Relaxed surfaces of N3Zr6S6In2 (R-3)

Miller indices refer to the conventional cell with roughly a = 6.0 Å, c = 31.1 Å. A slab's termination, or an adsorbate's site, needn't be the most stable one. Unless it was free, the lattice is the bulk crystal's, which may come from another functional.

A (0001) slab (2 In, 3 N, 6 S and 6 Zr atoms), relaxed in r2SCAN:
17
Lattice="5.9558 0 0 -2.9779 5.1578 0 0 0 24.7207" pbc="T T F"
In 0 0 7.523
S 3.965 0 9.491
S 0.995 1.724 9.491
S -1.983 3.434 9.491
Zr 1.976 0 11.127
Zr -0.988 1.711 11.127
Zr 1.99 3.446 11.127
N 0 0 12.354
N 2.978 1.719 12.366
N 0 3.439 12.36
Zr 3.966 0.008 13.593
Zr 1.002 1.719 13.593
Zr 3.966 3.431 13.593
S -0.987 1.719 15.229
S 1.983 3.443 15.229
S -0.995 5.153 15.229
In 2.978 1.719 17.198
